Relaxed structures from a DFT study of Cu (Fm-3m); in shear on (110) along [1-10]

They can include metastable forms, forms that only their symmetry keeps from distorting, and reference structures, such as a clean host or a free molecule. Many lattices were held, and may come from another functional.

The crystal (Cu), relaxed in r2SCAN with its shear strain held at 1.4% and its other strains free:
{"group": "Fmmm", "cell": {"a": 3.548, "b": 3.575, "c": 3.598}, "sites": [["Cu", "4a", 0, 0, 0]]}

The crystal (Cu), relaxed in r2SCAN with its shear strain held at 3.5% and its other strains free:
{"group": "Fmmm", "cell": {"a": 3.506, "b": 3.584, "c": 3.631}, "sites": [["Cu", "4a", 0, 0, 0]]}

The crystal (Cu), relaxed in r2SCAN with its shear strain held at 7% and its other strains free:
{"group": "C2/m", "cell": {"a": 3.433, "b": 3.611, "c": 2.516, "beta": 132.95}, "sites": [["Cu", "2a", 0, 0, 0]]}

The crystal (Cu), relaxed in r2SCAN with its shear strain held at 10.5% and its other strains free:
{"group": "C2/m", "cell": {"a": 3.355, "b": 3.651, "c": 2.506, "beta": 131.89}, "sites": [["Cu", "2a", 0, 0, 0]]}

The crystal (Cu), relaxed in r2SCAN with its shear strain held at 17.5% and its other strains free:
{"group": "C2/m", "cell": {"a": 3.191, "b": 3.757, "c": 2.483, "beta": 129.76}, "sites": [["Cu", "2a", 0, 0, 0]]}

The crystal (Cu), relaxed in r2SCAN with its shear strain held at 12.25% and its other strains free:
{"group": "C2/m", "cell": {"a": 3.315, "b": 3.675, "c": 2.5, "beta": 131.36}, "sites": [["Cu", "2a", 0, 0, 0]]}

The crystal (Cu), relaxed in r2SCAN with its shear strain held at 15.75% and its other strains free:
{"group": "C2/m", "cell": {"a": 3.233, "b": 3.729, "c": 2.489, "beta": 130.3}, "sites": [["Cu", "2a", 0, 0, 0]]}

The crystal (Cu), relaxed in r2SCAN with its shear strain held at 14% and its other strains free:
{"group": "C2/m", "cell": {"a": 3.274, "b": 3.701, "c": 2.494, "beta": 130.83}, "sites": [["Cu", "2a", 0, 0, 0]]}

The crystal (Cu), relaxed in PBEsol with its shear strain held at 1.4% and its other strains free:
{"group": "Fmmm", "cell": {"a": 3.538, "b": 3.564, "c": 3.588}, "sites": [["Cu", "4a", 0, 0, 0]]}

The crystal (Cu), relaxed in PBEsol with its shear strain held at 3.5% and its other strains free:
{"group": "Fmmm", "cell": {"a": 3.497, "b": 3.573, "c": 3.621}, "sites": [["Cu", "4a", 0, 0, 0]]}

The crystal (Cu), relaxed in PBEsol with its shear strain held at 7% and its other strains free:
{"group": "C2/m", "cell": {"a": 3.424, "b": 3.6, "c": 2.509, "beta": 132.94}, "sites": [["Cu", "2a", 0, 0, 0]]}

The crystal (Cu), relaxed in PBEsol with its shear strain held at 10.5% and its other strains free:
{"group": "C2/m", "cell": {"a": 3.346, "b": 3.64, "c": 2.499, "beta": 131.89}, "sites": [["Cu", "2a", 0, 0, 0]]}

The crystal (Cu), relaxed in PBEsol with its shear strain held at 17.5% and its other strains free:
{"group": "C2/m", "cell": {"a": 3.184, "b": 3.745, "c": 2.477, "beta": 129.76}, "sites": [["Cu", "2a", 0, 0, 0]]}

The crystal (Cu), relaxed in PBEsol with its shear strain held at 12.25% and its other strains free:
{"group": "C2/m", "cell": {"a": 3.306, "b": 3.664, "c": 2.493, "beta": 131.36}, "sites": [["Cu", "2a", 0, 0, 0]]}

The crystal (Cu), relaxed in PBEsol with its shear strain held at 15.75% and its other strains free:
{"group": "C2/m", "cell": {"a": 3.224, "b": 3.717, "c": 2.482, "beta": 130.29}, "sites": [["Cu", "2a", 0, 0, 0]]}

The crystal (Cu), relaxed in PBEsol with its shear strain held at 14% and its other strains free:
{"group": "C2/m", "cell": {"a": 3.266, "b": 3.69, "c": 2.488, "beta": 130.82}, "sites": [["Cu", "2a", 0, 0, 0]]}

The crystal (Cu), relaxed in RPBE with its shear strain held at 1.4% and its other strains free:
{"group": "Fmmm", "cell": {"a": 3.647, "b": 3.674, "c": 3.699}, "sites": [["Cu", "4a", 0, 0, 0]]}

The crystal (Cu), relaxed in RPBE with its shear strain held at 3.5% and its other strains free:
{"group": "Fmmm", "cell": {"a": 3.605, "b": 3.683, "c": 3.734}, "sites": [["Cu", "4a", 0, 0, 0]]}

The crystal (Cu), relaxed in RPBE with its shear strain held at 7% and its other strains free:
{"group": "C2/m", "cell": {"a": 3.53, "b": 3.711, "c": 2.587, "beta": 132.94}, "sites": [["Cu", "2a", 0, 0, 0]]}

The crystal (Cu), relaxed in RPBE with its shear strain held at 10.5% and its other strains free:
{"group": "C2/m", "cell": {"a": 3.45, "b": 3.752, "c": 2.576, "beta": 131.88}, "sites": [["Cu", "2a", 0, 0, 0]]}

The crystal (Cu), relaxed in RPBE with its shear strain held at 17.5% and its other strains free:
{"group": "C2/m", "cell": {"a": 3.282, "b": 3.861, "c": 2.553, "beta": 129.75}, "sites": [["Cu", "2a", 0, 0, 0]]}

The crystal (Cu), relaxed in RPBE with its shear strain held at 21% and its other strains free:
{"group": "C2/m", "cell": {"a": 3.197, "b": 3.922, "c": 2.544, "beta": 128.69}, "sites": [["Cu", "2a", 0, 0, 0]]}

The crystal (Cu), relaxed in RPBE with its shear strain held at 12.25% and its other strains free:
{"group": "C2/m", "cell": {"a": 3.409, "b": 3.777, "c": 2.57, "beta": 131.35}, "sites": [["Cu", "2a", 0, 0, 0]]}

The crystal (Cu), relaxed in RPBE with its shear strain held at 15.75% and its other strains free:
{"group": "C2/m", "cell": {"a": 3.325, "b": 3.831, "c": 2.559, "beta": 130.29}, "sites": [["Cu", "2a", 0, 0, 0]]}

The crystal (Cu), relaxed in RPBE with its shear strain held at 14% and its other strains free:
{"group": "C2/m", "cell": {"a": 3.367, "b": 3.803, "c": 2.565, "beta": 130.82}, "sites": [["Cu", "2a", 0, 0, 0]]}

The crystal (Cu), relaxed in RPBE with its shear strain held at 11.37% and its other strains free:
{"group": "C2/m", "cell": {"a": 3.429, "b": 3.764, "c": 2.573, "beta": 131.62}, "sites": [["Cu", "2a", 0, 0, 0]]}
